Relaxed structures: CdCl2 on PdSe2

In the stack, the two sheets are strained by up to about 3% to share a cell.

The stack (Cd15Cl30Pd12Se24), relaxed in r2SCAN+rVV10:
81
Lattice="11.5912 0 0 -5.7956 16.7591 0 0 0 21.7507" pbc="T T F"
Se -0.687 3.382 6.957
Se 5.119 3.379 6.973
Se 2.218 5 6.976
Se 8.008 4.998 6.958
Se -0.68 8.966 6.976
Se 5.117 8.967 6.977
Se -3.58 10.585 6.961
Se 2.217 10.587 6.978
Se -0.677 14.55 6.979
Se 5.111 14.554 6.965
Se -3.576 16.172 6.978
Se 2.216 16.173 6.978
Pd 5.797 -0.001 7.773
Pd 2.903 2.795 7.762
Pd 8.694 2.796 7.767
Pd 0 5.582 7.764
Pd 5.799 5.585 7.764
Pd -2.899 8.383 7.765
Pd 2.9 8.381 7.767
Pd 0 11.171 7.775
Pd 5.798 11.173 7.766
Pd -2.896 13.966 7.768
Pd 2.899 13.966 7.773
Pd -5.795 16.756 7.764
Se 9.371 0.588 8.549
Se 0.68 2.209 8.516
Se 3.585 6.171 8.542
Se 9.363 6.169 8.528
Se 0.68 7.786 8.542
Se -2.229 11.746 8.543
Se 3.583 11.753 8.549
Se 6.472 13.391 8.538
Se 3.576 0.585 8.554
Se 6.472 2.213 8.554
Se 6.473 7.797 8.554
Se 0.677 13.383 8.561
Cl 0.305 2.404 11.904
Cl 4.172 2.41 11.856
Cl 8.046 2.409 11.865
Cl -1.609 5.756 11.891
Cl 2.229 5.756 11.873
Cl 6.108 5.755 11.853
Cl 0.308 9.12 11.876
Cl 4.173 9.102 11.85
Cl 8.045 9.106 11.856
Cl 6.105 12.442 11.879
Cl -1.613 12.472 11.877
Cl 2.236 12.465 11.87
Cl -3.56 15.807 11.858
Cl 0.31 15.82 11.852
Cl 4.177 15.801 11.865
Cd 0.311 0.164 13.302
Cd 4.173 0.169 13.292
Cd 8.038 0.168 13.294
Cd 2.244 3.524 13.304
Cd 6.106 3.522 13.293
Cd 9.968 3.522 13.309
Cd 0.313 6.876 13.305
Cd 4.174 6.875 13.294
Cd 8.038 6.876 13.298
Cd -1.622 10.225 13.298
Cd 2.243 10.225 13.296
Cd 6.105 10.22 13.295
Cd -3.552 13.581 13.301
Cd 0.313 13.581 13.298
Cd 4.174 13.579 13.301
Cl 2.247 1.285 14.728
Cl 6.106 1.289 14.725
Cl 9.966 1.283 14.731
Cl 0.31 4.64 14.737
Cl 4.175 4.641 14.726
Cl 8.033 4.641 14.729
Cl -1.624 7.992 14.732
Cl 2.245 7.992 14.73
Cl 6.105 7.992 14.727
Cl -3.552 11.343 14.728
Cl 0.311 11.344 14.732
Cl 4.172 11.342 14.728
Cl -1.621 14.696 14.73
Cl 2.242 14.694 14.73
Cl 6.107 14.691 14.732
